Relaxed structures: Ni3In with Zn on 1 of 6 In sites

The cell and atoms relaxed within their starting symmetry. The learned potential PET-MAD chose the sites of any additives.

The crystal (In5Ni18Zn), relaxed in r2SCAN:
{"group": "R32", "cell": {"a": 9.08, "c": 12.516}, "sites": [["In", "6c", 0, 0, 0.1643], ["In", "9d", 0, 0.6682, 0], ["Ni", "9d", 0, 0.1824, 0], ["Ni", "9e", 0, 0.4868, 0.5], ["Ni", "18f", 0.0021, 0.1718, 0.3357], ["Ni", "18f", 0.0074, 0.4947, 0.1662], ["Zn", "3b", 0, 0, 0.5]]}
